Relaxed structures from a DFT study of an N vacancy near the interface of amorphous Al2O3 on amorphous Si3N4

They can include metastable forms and reference structures, such as a clean host or a free molecule. Learned potentials proposed many of the starting structures, and made any amorphous part.

A reaction's end (Al52HN71O78Si54, charge +2), relaxed in r2SCAN:
256
Lattice="11 0 0 0 11 0 0 0 22.616" pbc="T T T"
Si 5.829 1.134 0.211
N 6.613 2.674 0.228
O 0.086 4.75 0.243
Si 0.862 6.208 0.165
N 4.519 4.845 0.275
N 10.722 1.933 0.415
N 0.12 10.248 0.443
O 0.003 7.539 0.523
Si 10.129 8.909 0.708
N 2.272 3.236 0.784
Si 5.986 4.19 0.764
Al 1.994 9.902 0.771
Al 8.785 2.371 0.948
O 8.6 0.569 1.083
Si 3.166 1.757 1.061
N 2.189 6.046 1.193
N 1.971 0.625 1.344
Si 3.136 4.628 1.278
Si 3.298 7.325 1.437
N 6.899 9.118 1.392
Si 0.303 0.673 1.509
N 8.751 6.059 1.641
N 6.069 0.562 1.789
Si 7.508 10.7 1.97
N 2.482 8.693 2.05
N 6.417 4.667 2.35
N 9.473 9.042 2.251
N 4.688 7.011 2.421
N 4.049 1.898 2.532
Si 5.857 8.351 2.547
Si 8.131 4.77 2.645
Si 8.644 7.518 2.586
N 8.829 3.193 2.666
Si 4.895 0.419 3.029
N 3.665 4.508 2.976
N 10.925 0.346 3.151
Si 5.089 5.468 3.176
N 4.844 9.598 3.166
N 7.108 7.496 3.37
Si 3.198 9.301 3.477
Si 9.699 10.17 3.58
N 8.097 10.828 3.627
Si 3.373 2.961 3.696
N 2.855 10.969 3.895
Si 1.341 0.858 4.043
N 1.693 2.522 3.963
N 9.58 7.244 3.96
N 0.407 4.952 4.066
Si 8.866 3.159 4.414
N 8.44 5.026 4.43
N 5.617 0.792 4.522
Si 10.194 5.842 4.624
Si 7.232 6.452 4.725
N 5.693 5.671 4.809
Si 7.217 0.514 4.931
Si 0.725 3.602 4.939
N 2.764 8.832 5.159
N 10.047 9.545 5.177
N 7.683 2.274 5.291
N 4.024 2.841 5.335
N 10.238 2.866 5.478
Si 9.401 7.977 5.476
Si 2.741 10.539 5.585
N 1.188 0.283 5.697
Si 4.901 1.453 5.873
N 7.71 7.52 5.985
N 10.312 6.715 6.166
N 7.19 10.371 6.303
Si 5.2 5.591 6.434
Si 10.88 10.494 6.358
N 1.508 3.785 6.482
Si 2.986 7.882 6.523
N 3.855 0.306 6.608
Si 3.172 3.487 6.673
Si 7.177 3.038 6.79
N 4.657 7.286 6.766
N 9.728 0.598 6.991
Si 7.208 8.732 7.034
Si 10.013 2.263 7.143
N 3.793 4.994 7.07
N 6.037 1.777 7.157
N 6.306 4.524 7.31
N 1.869 6.791 7.29
Si 0.182 6.515 7.546
Si 8.348 10.803 7.465
N 0.402 9.553 7.72
N 8.623 3.038 7.813
N 8.725 9.131 7.766
N 3.216 9 7.922
N 3.454 2.546 8.108
Si 0.898 3.937 8.096
Si 3.547 0.858 8.192
Si 2.949 5.857 8.273
Si 4.598 8.011 8.305
N 0.253 2.406 8.435
N 10.724 5.088 8.457
N 6.225 8.477 8.556
Si 10.127 8.846 8.582
Si 1.841 9.681 8.675
N 2.09 0.338 8.844
Si 6.269 1.309 8.784
N 7.699 0.334 8.95
N 10.665 7.372 8.961
Si 6.009 4.239 9.083
N 2.145 4.608 9.069
N 4.824 0.565 9.342
Si 8.271 3.415 9.474
N 3.874 6.888 9.472
Si 1.151 1.542 9.636
N 6.691 2.733 9.565
Si 3.218 3.404 9.589
N 7.421 5.058 9.711
Si 10.733 6.017 9.945
N 4.599 4.297 10.038
Si 6.421 8.848 10.225
N 9.755 9.505 10.182
N 1.609 9.165 10.316
Si 8.184 10.439 10.303
N 2.269 2.447 10.642
Al 3.155 8.198 10.746
H 9.568 8.633 10.688
N 0.119 0.779 10.807
N 9.291 3.097 10.813
N 4.854 9.209 10.9
Si 4.63 10.975 10.918
Si 7.844 5.933 11.028
O 0.899 5.961 11.042
O 9.441 6.096 11.002
Si 0.316 10.056 11.01
Al 4.269 5.68 11.141
O 7.119 7.474 11.289
Si 9.734 1.583 11.514
N 8.56 0.378 11.629
O 3.27 0.128 11.882
O 3.404 6.973 12.013
N 5.696 0.553 12.091
Al 2.668 1.778 12.323
Al 9.217 3.983 12.449
O 7.715 5.088 12.506
O 10.961 9.658 12.48
O 4.926 5.13 12.773
Al 0.947 5.799 12.767
Al 7.326 0.29 12.912
O 9.737 2.263 13.135
O 3.978 2.773 13.107
Al 7.193 8.176 13.1
O 10.598 4.659 13.233
O 2.01 4.451 13.349
Al 4.71 10.236 13.287
Al 5.353 1.78 13.468
Al 4.188 7.289 13.591
O 6.593 9.733 13.628
O 1.408 1.678 13.674
O 5.999 7.141 13.729
O 1.081 7.211 13.692
O 8.84 8.159 13.772
Al 9.9 9.639 13.78
Al 0.675 3.356 13.927
Al 6.434 5.413 13.86
O 3.843 8.921 13.903
O 7.084 1.747 13.965
Al 3.672 4.38 14.003
O 8.69 10.837 14.241
O 4.465 0.56 14.42
Al 8.8 1.682 14.847
O 3.731 6.126 14.816
O 0.24 9.807 14.935
Al 0.987 0.488 15.04
O 5.907 4.212 15.14
O 7.846 5.905 15.098
Al 0.884 8.158 15.062
Al 8.822 7.328 15.44
O 8.739 3.391 15.481
Al 7.534 10.235 15.589
O 10.486 1.212 15.677
O 0.546 3.522 15.689
O 3.359 3.632 15.684
O 10.526 7.349 15.97
O 2.339 0.076 16.077
Al 4.261 0.192 16.14
Al 7.446 4.517 16.205
O 2.203 8.24 16.22
Al 3.068 6.706 16.316
O 8.12 8.721 16.308
O 6.037 10.661 16.291
O 8.179 0.826 16.438
Al 4.918 3.398 16.536
O 1.71 5.636 16.605
Al 10.055 3.557 16.65
Al 1.951 3.889 16.72
O 4.865 1.692 16.857
Al 0.144 6.262 17.226
Al 6.599 1.255 17.258
O 6.79 3.146 17.348
O 9.753 5.166 17.326
Al 2.345 9.695 17.28
Al 9.922 0.781 17.358
O 6.763 5.629 17.553
O 4.014 10.07 17.562
O 4.136 6.78 17.689
O 9.589 2.465 17.962
O 9.569 10.156 18.044
O 4.523 4.1 18.112
Al 5.841 6.939 18.241
Al 8.204 8.933 18.231
O 0.49 0.78 18.337
O 1.465 3.401 18.331
O 6.356 8.581 18.279
O 1.358 9.255 18.621
Al 5.392 10.051 18.676
O 6.685 0.331 18.796
Al 6.28 4.293 18.758
O 0.827 6.427 18.82
O 8.966 7.414 18.803
Al 3.653 6.202 19.343
Al 10.984 10.271 19.288
Al 1.455 1.894 19.421
Al 9.145 5.75 19.395
Al 9.2 3.129 19.529
O 7.891 4.443 19.597
O 3.242 1.765 19.694
Al 3.995 3.341 19.692
O 10.323 4.467 19.761
O 5.376 6.121 19.846
Al 1.08 4.799 19.941
Al 1.271 7.809 19.884
O 2.928 4.769 20.004
O 3.086 7.707 20.027
O 7.997 9.429 20.06
O 5.682 3.394 20.211
O 4.494 10.152 20.178
Al 7.882 0.271 20.284
O 8.083 2.063 20.346
O 9.775 0.255 20.435
O 10.853 8.771 20.407
Al 9.204 8.174 20.605
O 1.373 0.509 20.697
O 1.014 3.134 20.925
Al 3.299 0.338 20.966
O 9.066 6.448 21.084
Al 7.209 3.392 21.223
O 1.121 6.314 21.172
Al 4.089 8.699 21.204
O 5.912 8.089 21.452
Al 10.905 0.522 21.699
O 6.736 0.048 21.778
Al 5.338 6.334 21.863
O 2.854 9.762 21.904
O 8.79 3.723 22.249
O 6.837 5.254 22.219
Al 7.047 9.23 22.184
O 8.861 8.792 22.276
N 4.18 1.215 22.39
Al 8.716 5.475 22.515
O 3.936 7.461 22.526
Si 0.769 3.264 22.58

A reaction's end (Al52HN71O78Si54, charge +2), relaxed in r2SCAN:
256
Lattice="11 0 0 0 11 0 0 0 22.616" pbc="T T T"
Si 5.826 1.122 0.208
N 6.612 2.663 0.22
O 0.085 4.745 0.232
Si 0.861 6.203 0.171
N 4.519 4.835 0.269
N 10.722 1.925 0.416
N 0.116 10.241 0.447
O 0.003 7.534 0.524
Si 10.127 8.902 0.718
N 2.272 3.229 0.775
Si 5.985 4.176 0.763
Al 1.987 9.888 0.773
Al 8.783 2.357 0.942
O 8.592 0.555 1.063
Si 3.165 1.749 1.057
N 2.189 6.038 1.192
N 1.971 0.615 1.326
Si 3.137 4.619 1.274
Si 3.295 7.317 1.444
N 6.885 9.115 1.378
Si 0.306 0.666 1.514
N 8.759 6.042 1.638
N 6.063 0.554 1.785
Si 7.503 10.69 1.962
N 2.476 8.684 2.053
N 6.417 4.655 2.343
N 9.469 9.026 2.254
N 4.688 6.999 2.416
N 4.047 1.89 2.523
Si 5.856 8.341 2.54
Si 8.132 4.756 2.642
Si 8.656 7.496 2.593
N 8.83 3.18 2.652
Si 4.887 0.407 3.027
N 3.664 4.497 2.967
N 10.926 0.333 3.149
Si 5.088 5.457 3.17
N 4.84 9.584 3.159
N 7.11 7.478 3.35
Si 3.194 9.294 3.481
Si 9.696 10.157 3.582
N 8.096 10.821 3.611
Si 3.368 2.949 3.689
N 2.858 10.966 3.894
N 1.689 2.511 3.951
N 9.577 7.228 3.97
Si 1.337 0.848 4.053
N 0.403 4.945 4.063
Si 8.869 3.14 4.402
N 8.436 5.007 4.423
N 5.611 0.777 4.516
Si 10.193 5.829 4.637
Si 7.23 6.438 4.711
N 5.689 5.664 4.794
Si 7.215 0.503 4.92
Si 0.721 3.591 4.931
N 2.753 8.826 5.154
N 10.049 9.527 5.165
N 7.68 2.258 5.267
N 4.019 2.829 5.322
N 10.241 2.844 5.46
Si 9.393 7.966 5.493
Si 2.739 10.53 5.589
N 1.186 0.265 5.696
Si 4.896 1.442 5.867
N 7.694 7.505 5.965
N 10.291 6.693 6.179
N 7.2 10.368 6.281
Si 5.186 5.586 6.415
Si 10.888 10.452 6.363
N 1.501 3.768 6.475
Si 2.955 7.881 6.526
N 3.85 0.3 6.614
Si 3.166 3.479 6.657
N 4.625 7.275 6.749
Si 7.178 3.023 6.763
N 9.746 0.574 6.983
N 3.778 4.991 7.045
Si 7.22 8.731 7.005
N 6.032 1.771 7.141
Si 10.025 2.237 7.129
N 6.293 4.504 7.275
N 1.84 6.794 7.298
Si 8.36 10.786 7.454
Si 0.147 6.529 7.574
N 8.739 9.108 7.724
N 0.413 9.476 7.687
N 8.628 3.02 7.777
N 3.207 9.002 7.921
N 3.461 2.55 8.093
Si 0.9 3.931 8.092
Si 3.527 0.863 8.193
Si 2.94 5.861 8.248
Si 4.593 8.014 8.279
N 0.252 2.4 8.432
N 10.736 5.082 8.471
N 6.219 8.485 8.497
Si 10.108 8.873 8.647
Si 1.817 9.676 8.671
N 2.071 0.34 8.846
Si 6.275 1.302 8.765
N 7.683 0.328 8.917
Si 6.019 4.222 9.044
N 10.59 7.357 8.996
N 2.151 4.615 9.059
N 4.812 0.603 9.36
Si 8.29 3.388 9.437
N 3.872 6.888 9.453
N 6.7 2.723 9.551
Si 3.24 3.422 9.564
N 7.453 5.031 9.625
Si 1.141 1.548 9.655
N 4.622 4.315 10.018
Si 10.757 6.004 9.959
Si 6.472 8.921 10.131
N 9.806 9.71 10.068
N 1.591 9.175 10.316
Si 8.291 10.461 10.264
N 2.289 2.474 10.613
Al 3.139 8.206 10.691
N 9.319 3.104 10.778
N 4.877 9.226 10.835
N 0.181 0.842 10.912
Si 7.844 5.89 10.942
Si 4.627 10.971 10.909
O 9.467 5.859 11.05
Si 0.235 10.061 10.98
Al 4.276 5.716 11.105
O 0.919 5.988 11.069
O 7.194 7.408 11.194
Si 9.753 1.621 11.533
N 8.532 0.46 11.607
O 3.182 0.15 11.881
O 3.457 7.038 12.001
N 5.568 0.52 12.216
Al 2.606 1.878 12.305
Al 9.293 4.157 12.295
H 6.011 9.442 12.419
O 7.683 5.118 12.473
O 10.945 9.687 12.484
O 4.911 5.154 12.757
Al 0.963 5.827 12.797
Al 7.301 0.293 12.871
Al 7.432 7.894 12.971
O 6.836 9.515 12.954
O 3.973 2.821 13.062
O 9.778 2.329 13.152
O 10.588 4.731 13.277
Al 4.166 10.52 13.284
O 1.98 4.438 13.362
Al 5.343 1.845 13.511
Al 4.265 7.341 13.567
O 1.413 1.696 13.704
O 6.069 7.145 13.696
O 1.146 7.233 13.723
Al 6.417 5.391 13.836
O 8.946 8.085 13.832
Al 9.881 9.64 13.771
Al 0.592 3.352 13.93
O 3.963 8.99 13.92
O 7.082 1.756 13.954
Al 3.652 4.409 13.984
O 8.577 10.77 14.266
O 4.304 0.741 14.491
Al 8.789 1.732 14.822
O 3.765 6.172 14.787
O 0.216 9.82 14.944
Al 0.971 0.498 15.056
O 5.904 4.191 15.125
O 7.849 5.905 15.098
Al 0.871 8.176 15.081
O 8.729 3.403 15.524
Al 8.844 7.306 15.495
O 10.455 1.204 15.665
O 0.527 3.522 15.704
O 3.368 3.652 15.677
Al 7.666 10.297 15.78
O 10.549 7.361 16.013
O 2.329 0.064 16.096
O 6.061 10.721 16.134
Al 4.271 0.221 16.174
Al 7.429 4.525 16.2
O 2.218 8.258 16.213
Al 3.077 6.72 16.286
O 8.145 8.711 16.364
O 8.2 0.885 16.497
Al 4.909 3.41 16.554
O 1.727 5.642 16.586
Al 10.047 3.591 16.679
Al 1.95 3.893 16.708
O 4.858 1.703 16.929
Al 0.18 6.268 17.246
Al 6.598 1.307 17.285
Al 2.375 9.689 17.291
Al 9.944 0.815 17.381
O 6.768 3.177 17.359
O 9.767 5.2 17.352
O 6.767 5.649 17.536
O 4.06 10.068 17.554
O 4.14 6.798 17.667
O 9.619 2.492 17.993
O 9.572 10.177 18.05
O 4.503 4.133 18.119
Al 5.84 6.958 18.214
O 0.508 0.788 18.333
O 1.484 3.41 18.329
O 6.367 8.594 18.286
Al 8.225 8.927 18.277
O 1.394 9.265 18.64
Al 5.395 10.041 18.72
O 6.69 0.308 18.771
Al 6.264 4.351 18.784
O 0.886 6.427 18.825
O 8.992 7.418 18.823
Al 3.667 6.176 19.315
Al 0.012 10.282 19.301
Al 1.458 1.904 19.425
Al 9.151 5.752 19.401
Al 9.212 3.142 19.562
O 7.895 4.451 19.596
O 3.24 1.757 19.698
Al 3.993 3.334 19.697
O 10.337 4.484 19.772
O 5.404 6.093 19.802
Al 1.302 7.811 19.901
Al 1.096 4.807 19.954
O 2.939 4.765 20.029
O 3.12 7.685 20.022
O 8.008 9.425 20.075
O 5.68 3.391 20.203
O 4.485 10.146 20.196
Al 7.893 0.268 20.292
O 8.07 2.059 20.327
O 9.779 0.26 20.436
O 10.871 8.772 20.405
Al 9.228 8.167 20.625
O 1.362 0.497 20.688
O 1.011 3.125 20.92
Al 3.284 0.328 20.976
O 9.073 6.443 21.093
Al 7.2 3.383 21.218
O 1.13 6.322 21.179
Al 4.088 8.683 21.214
O 5.912 8.072 21.436
Al 10.903 0.514 21.709
O 6.732 0.04 21.765
Al 5.338 6.324 21.878
O 2.832 9.739 21.894
O 8.794 3.705 22.223
O 6.839 5.241 22.214
Al 7.046 9.217 22.178
O 8.864 8.786 22.28
N 4.177 1.203 22.385
Al 8.723 5.458 22.516
O 3.942 7.455 22.535
Si 0.768 3.256 22.58

A reaction's end (Al52HN71O78Si54, charge +2), relaxed in r2SCAN:
256
Lattice="11 0 0 0 11 0 0 0 22.616" pbc="T T T"
Si 5.826 1.135 0.207
N 6.616 2.672 0.227
O 0.085 4.75 0.237
Si 0.864 6.206 0.16
N 4.521 4.842 0.271
N 10.72 1.93 0.413
N 0.118 10.245 0.441
O 0.003 7.535 0.517
Si 10.128 8.904 0.707
N 2.269 3.236 0.779
Si 5.989 4.189 0.761
Al 1.992 9.9 0.767
Al 8.783 2.366 0.943
O 8.594 0.563 1.079
Si 3.163 1.757 1.057
N 2.19 6.045 1.188
N 1.969 0.623 1.339
Si 3.137 4.626 1.27
Si 3.3 7.323 1.43
N 6.892 9.123 1.385
Si 0.301 0.67 1.506
N 8.762 6.048 1.645
N 6.058 0.564 1.787
N 2.483 8.691 2.043
Si 7.496 10.701 1.964
N 6.42 4.663 2.348
N 9.48 9.025 2.252
N 4.69 7.009 2.414
N 4.042 1.899 2.528
Si 5.859 8.349 2.541
Si 8.135 4.76 2.646
Si 8.657 7.503 2.595
N 8.832 3.182 2.664
Si 4.883 0.417 3.028
N 3.663 4.508 2.969
N 10.921 0.341 3.146
Si 5.088 5.465 3.167
N 4.846 9.593 3.168
N 7.111 7.488 3.359
Si 3.197 9.296 3.471
Si 9.694 10.163 3.574
N 8.091 10.822 3.618
Si 3.367 2.963 3.691
N 2.857 10.968 3.888
Si 1.338 0.855 4.04
N 1.69 2.521 3.966
N 9.57 7.233 3.982
N 0.405 4.953 4.089
Si 8.872 3.145 4.412
N 8.438 5.01 4.435
N 5.61 0.797 4.517
Si 10.188 5.835 4.651
Si 7.229 6.441 4.713
N 5.687 5.667 4.799
Si 7.209 0.509 4.918
Si 0.723 3.596 4.95
N 2.752 8.826 5.149
N 10.034 9.54 5.167
N 7.69 2.258 5.288
N 4.019 2.847 5.33
N 10.243 2.846 5.478
Si 9.388 7.975 5.498
Si 2.738 10.534 5.578
N 1.185 0.273 5.688
Si 4.895 1.458 5.869
N 7.687 7.503 5.981
N 10.289 6.707 6.194
N 7.176 10.364 6.291
Si 5.193 5.587 6.421
Si 10.89 10.461 6.352
N 1.498 3.776 6.5
Si 2.954 7.881 6.518
N 3.849 0.308 6.602
Si 3.166 3.488 6.67
Si 7.187 3.029 6.782
N 4.641 7.286 6.753
N 9.748 0.576 7.009
Si 7.211 8.724 7.019
Si 10.033 2.245 7.148
N 3.784 4.999 7.063
N 6.035 1.781 7.153
N 6.306 4.516 7.291
N 1.844 6.796 7.315
Si 8.353 10.78 7.436
Si 0.147 6.541 7.588
N 8.73 9.111 7.728
N 0.424 9.47 7.661
N 8.639 3.031 7.805
N 3.207 9.01 7.904
N 3.466 2.546 8.099
Si 0.897 3.942 8.12
Si 3.529 0.856 8.185
Si 2.94 5.859 8.271
Si 4.57 8.017 8.28
N 0.256 2.407 8.464
N 10.734 5.1 8.496
N 6.213 8.48 8.557
Si 10.117 8.889 8.617
Si 1.821 9.677 8.658
N 2.067 0.34 8.833
Si 6.254 1.321 8.78
N 7.664 0.316 8.919
N 10.579 7.381 9.008
Si 6.029 4.239 9.058
N 2.157 4.609 9.084
N 4.814 0.564 9.335
Si 8.307 3.429 9.465
N 3.865 6.902 9.467
N 6.722 2.738 9.562
Si 3.251 3.41 9.576
Si 1.181 1.557 9.671
N 7.439 5.072 9.667
N 4.627 4.315 10.014
Si 10.728 6.033 9.979
N 9.862 9.796 10.011
Si 6.271 8.692 10.226
Si 8.52 10.74 10.214
N 1.596 9.177 10.301
N 2.334 2.453 10.64
Al 3.099 8.188 10.745
H 7.322 9.668 10.744
N 9.356 3.171 10.807
N 0.233 0.863 10.95
N 4.802 9.2 10.911
Si 4.625 10.988 10.915
Si 7.809 5.935 11
Si 0.286 10.077 10.988
Al 4.25 5.664 11.145
O 0.894 5.995 11.075
O 9.432 5.953 11.076
O 7.086 7.473 11.239
N 8.62 0.56 11.632
Si 9.856 1.717 11.59
O 3.285 0.129 11.897
O 3.389 6.964 12.008
N 5.72 0.554 12.065
Al 2.66 1.776 12.337
Al 9.299 4.24 12.327
O 10.914 9.6 12.434
O 7.661 5.134 12.486
O 4.899 5.113 12.769
Al 0.996 5.829 12.803
Al 7.358 0.312 12.879
O 3.987 2.76 13.111
Al 7.204 8.162 13.127
O 9.881 2.396 13.175
O 1.988 4.416 13.344
O 10.599 4.789 13.304
Al 4.727 10.239 13.275
Al 5.375 1.781 13.454
Al 4.156 7.293 13.594
O 6.618 9.735 13.562
O 1.434 1.681 13.706
O 5.976 7.138 13.694
O 1.201 7.238 13.716
O 8.846 8.142 13.783
Al 9.912 9.624 13.768
O 7.114 1.757 13.947
Al 0.588 3.343 13.916
Al 6.402 5.409 13.856
O 3.862 8.931 13.914
Al 3.649 4.355 14.002
O 8.708 10.845 14.213
O 4.499 0.558 14.411
O 3.738 6.114 14.819
Al 8.814 1.712 14.852
O 0.258 9.813 14.911
Al 1.004 0.493 15.043
O 5.899 4.203 15.14
O 7.825 5.914 15.096
Al 0.91 8.175 15.073
Al 8.829 7.318 15.448
O 8.736 3.403 15.512
Al 7.575 10.255 15.593
O 10.494 1.206 15.676
O 0.522 3.53 15.692
O 3.351 3.621 15.687
O 10.542 7.351 15.955
O 2.357 0.067 16.079
Al 4.28 0.18 16.128
Al 7.429 4.516 16.199
O 2.216 8.239 16.244
Al 3.075 6.699 16.318
O 8.138 8.728 16.305
O 6.063 10.662 16.268
O 8.194 0.837 16.433
Al 4.909 3.388 16.538
O 1.715 5.633 16.602
Al 10.049 3.583 16.675
Al 1.936 3.884 16.709
O 4.87 1.681 16.855
Al 0.16 6.275 17.225
Al 6.605 1.254 17.252
O 6.787 3.141 17.347
O 9.757 5.195 17.346
Al 2.366 9.698 17.292
Al 9.936 0.792 17.359
O 6.766 5.625 17.557
O 4.041 10.063 17.556
O 4.143 6.774 17.691
O 9.596 2.471 17.974
O 9.576 10.164 18.042
O 4.526 4.095 18.113
Al 5.846 6.936 18.246
Al 8.212 8.938 18.231
O 0.499 0.784 18.336
O 1.463 3.407 18.33
O 6.365 8.577 18.278
O 1.372 9.266 18.631
Al 5.404 10.046 18.683
O 6.695 0.327 18.788
Al 6.285 4.283 18.756
O 0.844 6.435 18.818
O 8.973 7.421 18.801
Al 3.655 6.201 19.344
Al 10.991 10.276 19.289
Al 1.457 1.898 19.421
Al 9.149 5.751 19.38
Al 9.209 3.129 19.544
O 7.896 4.44 19.596
O 3.243 1.765 19.692
Al 3.998 3.34 19.693
O 10.329 4.471 19.764
Al 1.086 4.8 19.936
O 5.377 6.12 19.85
Al 1.279 7.815 19.886
O 2.931 4.768 20.006
O 3.093 7.708 20.025
O 8.002 9.431 20.06
O 5.685 3.392 20.212
O 4.496 10.153 20.178
Al 7.886 0.272 20.284
O 8.083 2.062 20.349
O 9.778 0.259 20.432
O 10.856 8.773 20.405
Al 9.208 8.172 20.603
O 1.374 0.509 20.696
O 1.014 3.132 20.922
Al 3.299 0.338 20.964
O 9.068 6.446 21.078
Al 7.21 3.392 21.222
O 1.126 6.315 21.168
Al 4.093 8.699 21.203
O 5.915 8.09 21.448
Al 10.907 0.519 21.698
O 6.734 0.05 21.774
Al 5.343 6.333 21.858
O 2.854 9.761 21.9
O 8.794 3.72 22.245
O 6.842 5.254 22.22
Al 7.049 9.231 22.18
O 8.861 8.788 22.275
N 4.178 1.217 22.386
Al 8.725 5.473 22.513
O 3.939 7.458 22.521
Si 0.767 3.262 22.577
